Relaxed surfaces of LaOsSiH2 (P63/mmc)

Miller indices refer to the conventional cell with roughly a = 4.2 Å, c = 8.3 Å. A slab's termination, or an adsorbate's site, needn't be the most stable one. Unless it was free, the lattice is the bulk crystal's, which may come from another functional.

A (0001) slab (16 H, 8 La, 8 Os and 8 Si atoms), relaxed in PBEsol:
40
Lattice="4.2076 0 0 0 7.2878 0 0 0 33.1643" pbc="T T F"
H 2.104 1.326 8.135
La 0 7.203 8.223
H 0 4.722 8.362
Os 2.104 1.203 9.847
Si 0 2.446 9.985
Os 0 4.855 10.051
Si 2.104 6.034 10.116
H 2.104 1.216 11.601
H 0 4.851 11.826
La 0 0.002 12.229
La 2.104 3.64 12.225
H 2.104 6.077 12.645
H 0 2.427 12.656
Si 2.104 1.214 14.383
Os 0 2.428 14.397
Si 0 4.861 14.354
Os 2.104 6.076 14.4
H 0 2.438 16.122
H 2.104 6.067 16.114
La 0 0.003 16.587
La 2.104 3.641 16.578
H 2.104 1.206 17.043
H 0 4.864 17.05
Os 2.104 1.216 18.767
Si 0 2.43 18.782
Os 0 4.856 18.764
Si 2.104 6.07 18.811
H 2.104 1.217 20.508
H 0 4.855 20.52
La 0 0.004 20.939
La 2.104 3.642 20.935
H 2.104 6.08 21.338
H 0 2.428 21.563
Si 0 4.898 23.049
Os 2.104 6.077 23.114
Si 2.104 1.198 23.179
Os 0 2.441 23.317
H 2.104 6.21 24.802
La 2.104 3.729 24.942
H 0 2.318 25.03

A (0001) slab (8 H, 4 La, 4 Os and 4 Si atoms), relaxed in PBEsol with the first 10 atoms held:
20
Lattice="4.2076 0 0 -2.1038 3.6439 0 0 0 32.7037" pbc="T T F"
La 0 0 12.201
H 0 2.429 12.662
Si 2.104 1.215 14.392
Os 0 2.429 14.392
H 0 2.429 16.122
La 0 0 16.582
H 2.104 1.215 17.043
Os 2.104 1.215 18.773
Si 0 2.429 18.773
H 2.104 1.215 20.503
H 2.104 1.215 8.14
La 0 0 8.188
Os 2.104 1.215 9.872
Si 0 2.429 10.11
H 2.104 1.215 11.618
La 0 0 21.03
H 0 2.429 21.386
Os 0 2.429 23.162
Si 2.104 1.215 23.328
H 0 2.429 24.823

A (10-12) slab (16 H, 8 La, 8 Os and 8 Si atoms), relaxed in PBEsol:
40
Lattice="4.2076 0 0 0 11.3968 0 0 0 27.1908" pbc="T T F"
H 2.104 11.132 7.884
H 2.104 4.609 8.604
Os 2.104 0.888 9.123
Si 0 6.657 9.106
La 0 3.423 9.431
La 2.104 9.164 9.458
Os 2.104 5.825 9.796
Si 0 0.187 9.911
H 2.104 2.352 10.07
H 0 8.619 10.521
H 2.104 7.174 10.949
H 0 2.197 11.546
Si 2.104 4.306 11.695
Os 0 9.95 11.665
La 2.104 1.074 12.195
La 0 6.74 12.217
Si 2.104 9.154 12.61
Os 0 3.502 12.658
H 0 11.238 12.805
H 2.104 6.311 13.413
H 0 4.832 13.778
H 2.104 11.302 14.386
Os 2.104 7.641 14.533
Si 0 1.989 14.581
La 2.104 4.403 14.974
La 0 10.069 14.995
Os 2.104 1.193 15.526
Si 0 6.837 15.496
H 2.104 8.946 15.645
H 0 3.969 16.242
H 2.104 2.524 16.669
H 0 8.791 17.121
Si 2.104 10.956 17.279
Os 0 5.318 17.395
La 0 1.979 17.732
La 2.104 7.72 17.759
Si 2.104 4.486 18.085
Os 0 10.255 18.068
H 0 6.534 18.587
H 0 0.011 19.307

A (11-24) slab (28 H, 14 La, 14 Os and 14 Si atoms), relaxed in PBEsol:
70
Lattice="7.2878 0 0 0 12.1487 0 0 0 27.1407" pbc="T T F"
H 1.223 2.128 7.859
H 6.065 8.202 7.859
La 7.245 0.382 9.152
H 4.732 0.695 9.196
Os 1.13 3.2 9.161
Si 6.116 3.349 9.192
La 0.043 6.456 9.152
H 2.556 6.77 9.196
Os 6.158 9.275 9.161
Si 1.172 9.424 9.192
H 1.238 4.593 10.223
H 6.05 10.667 10.223
Os 4.81 1.837 10.464
Os 2.477 7.912 10.464
Si 2.416 1.843 10.582
La 3.618 4.906 10.571
Si 4.872 7.918 10.582
La 3.67 10.98 10.571
H 6.052 5.207 10.807
H 1.236 11.281 10.807
H 4.832 3.071 11.713
H 2.455 9.145 11.713
Os 1.204 0.364 12.034
Si 6.042 0.393 12.003
Os 6.084 6.439 12.034
Si 1.246 6.467 12.003
La 0.012 3.421 12.063
La 7.275 9.495 12.063
H 2.415 3.739 12.373
H 4.873 9.814 12.373
H 1.192 1.587 13.256
H 6.096 7.661 13.256
La 3.644 1.948 13.57
Os 2.391 4.985 13.57
Si 4.81 4.985 13.57
La 3.644 8.022 13.57
Si 2.478 11.059 13.57
Os 4.897 11.059 13.57
H 6.096 2.309 13.885
H 1.192 8.383 13.885
H 4.873 0.156 14.767
H 2.415 6.231 14.767
La 7.275 0.475 15.077
Si 1.246 3.503 15.137
Os 6.084 3.531 15.106
La 0.012 6.549 15.077
Os 1.204 9.606 15.106
Si 6.042 9.577 15.137
H 2.455 0.825 15.428
H 4.832 6.899 15.428
H 6.052 4.763 16.333
H 1.236 10.837 16.333
Si 4.872 2.052 16.559
La 3.618 5.064 16.57
Si 2.416 8.127 16.559
La 3.67 11.138 16.57
Os 2.477 2.058 16.677
Os 4.81 8.133 16.677
H 1.238 5.377 16.918
H 6.05 11.452 16.918
Si 1.172 0.546 17.949
H 2.556 3.2 17.944
Si 6.116 6.621 17.949
H 4.732 9.275 17.944
Os 6.158 0.695 17.98
La 0.043 3.514 17.989
Os 1.13 6.77 17.98
La 7.245 9.588 17.989
H 6.065 1.768 19.282
H 1.223 7.842 19.282

A (20-23) slab (28 H, 14 La, 14 Os and 14 Si atoms), relaxed in PBEsol with the first 25 atoms held:
70
Lattice="4.2076 0 0 2.1038 20.6544 0 0 0 27.0039" pbc="T T F"
H 4.208 17.049 11.455
Os 2.104 19.942 11.827
La 2.104 1.789 11.956
Os 4.208 4.29 12.085
H 2.104 7.182 12.458
Si 4.208 14.296 12.6
H 4.208 0.755 12.743
H 2.104 12.185 12.715
La 2.104 16.797 12.729
Si 4.208 19.299 12.858
H 4.208 5.758 13
Os 2.104 8.65 13.373
La 4.208 11.151 13.502
Os 2.104 13.653 13.631
H 4.208 16.545 14.003
Si 4.208 3.004 14.146
H 2.104 0.894 14.261
La 2.104 5.506 14.275
H 2.104 10.118 14.289
Si 4.208 8.007 14.404
H 2.104 15.121 14.546
Os 4.208 18.013 14.919
La 2.104 20.514 15.048
Os 2.104 2.361 15.177
H 4.208 5.254 15.549
H 2.104 4.832 7.933
H 4.207 20.532 7.869
Si 4.208 6.946 8.131
La 2.104 9.364 8.318
Os 2.104 1.192 8.937
La 4.208 3.772 8.914
Os 2.104 6.208 8.935
H 4.208 9.049 9.294
H 4.208 14.182 9.496
H 2.104 2.778 9.669
Si 2.104 16.306 9.679
La 4.208 18.825 9.717
Si 4.208 0.627 9.827
H 2.104 7.669 9.929
Os 4.208 10.468 10.315
La 2.104 13.151 10.449
Os 4.208 15.56 10.495
H 2.104 18.472 10.87
Si 2.104 4.939 11.024
H 4.208 12.02 11.065
H 4.208 2.839 11.163
La 4.208 7.425 11.222
Si 2.104 9.906 11.311
H 4.207 10.071 15.73
Si 2.104 12.316 15.652
H 4.208 19.478 15.818
La 4.208 14.796 15.877
Si 2.104 17.363 15.987
H 2.104 3.834 16.127
Os 4.208 6.748 16.509
Os 4.207 11.645 16.475
La 2.104 9.197 16.568
Si 2.104 1.055 17.17
La 4.207 3.499 17.289
Si 2.104 6.014 17.317
H 2.104 14.661 17.311
H 2.104 19.573 17.309
H 4.208 8.111 17.526
H 4.207 12.951 17.551
Os 4.208 0.492 18.065
Os 2.104 16.185 18.106
La 4.208 18.655 18.079
Si 4.208 15.619 18.904
H 4.208 1.796 19.143
H 2.104 17.599 19.084
